Relaxed surfaces of O9Se3Nd8 (C2/m)

Miller indices refer to the conventional cell with roughly a = 15.6 Å, b = 4.0 Å, c = 25.0 Å, beta = 97.6°. A slab's termination, or an adsorbate's site, needn't be the most stable one. Unless it was free, the lattice is the bulk crystal's, which may come from another functional.

A (001) slab (16 Nd, 18 O and 6 Se atoms), relaxed in r2SCAN with the first 22 atoms held:
40
Lattice="3.9883 0 0 -1.9942 7.8125 0 0 0 38.5006" pbc="T T F"
O 0 6.356 12.57
O 1.994 1.457 13.396
Nd 0 2.776 14.041
O 1.994 4.29 14.311
Nd 0 7.269 14.615
O 0 0.456 15.214
O 0 3.096 16.413
Nd 1.994 4.113 17.038
Se 0 6.418 17.384
Nd 0 0.993 17.508
O 1.994 2.023 18.206
O 1.994 4.588 19.495
Nd 0 5.621 20.295
Se 0 0.156 20.437
Nd 1.994 2.491 20.563
O 0 3.52 21.354
O 0 6.115 22.643
Nd 1.994 7.17 23.417
Se 1.994 1.68 23.551
Nd 0 3.998 23.703
O 1.994 5.051 24.477
O 1.994 7.65 25.758
O 0 5.641 8.04
Se 1.994 1.397 8.426
Nd 1.994 6.665 8.494
Nd -0.001 3.635 9.227
O 1.993 4.661 9.752
O 1.995 7.364 10.753
Nd 1.995 0.567 11.296
O -0.001 3.48 11.671
Nd 1.994 5.1 12.004
Nd 1.994 0.893 26.497
Se 0 3.229 26.658
Nd 1.994 5.543 26.861
O 0 6.6 27.612
O 1.995 1.438 28.763
Nd 0.001 2.452 29.533
Nd 0 7.165 29.912
Se 1.995 4.736 29.988
O 0 0.389 30.497

A (001) slab (16 Nd, 18 O and 6 Se atoms), relaxed in r2SCAN:
40
Lattice="3.9883 0 0 -1.9942 7.8125 0 0 0 38.508" pbc="T T F"
O 0 2.681 7.963
Nd 1.994 3.72 8.545
Se 0 6.148 8.478
Nd 0 0.621 8.936
O 1.994 1.638 9.705
O 1.994 4.289 10.846
Nd 0 5.327 11.61
Se 1.994 7.654 11.811
Nd 1.994 2.204 11.972
O 0 3.246 12.734
O 0 5.793 14.001
Nd 1.994 6.814 14.719
Se 1.994 1.396 14.86
Nd 0 3.71 15.182
O 1.994 4.718 15.814
O 1.994 7.35 17.016
Nd 1.994 0.535 17.621
O 0 3.532 17.929
Nd 1.994 5.032 18.195
O 0 6.356 18.846
O 1.994 1.456 19.662
Nd 0 2.78 20.313
O 1.994 4.28 20.579
Nd 0 7.277 20.887
O 0 0.463 21.492
O 0 3.095 22.694
Nd 1.994 4.103 23.326
Se 0 6.416 23.648
Nd 0 0.999 23.789
O 1.994 2.019 24.507
O 1.994 4.566 25.774
Nd 0 5.608 26.536
Se 0 0.158 26.697
Nd 1.994 2.486 26.898
O 0 3.524 27.662
O 0 6.174 28.803
Nd 1.994 7.191 29.572
Se 1.994 1.664 30.03
Nd 0 4.093 29.963
O 1.994 5.132 30.545
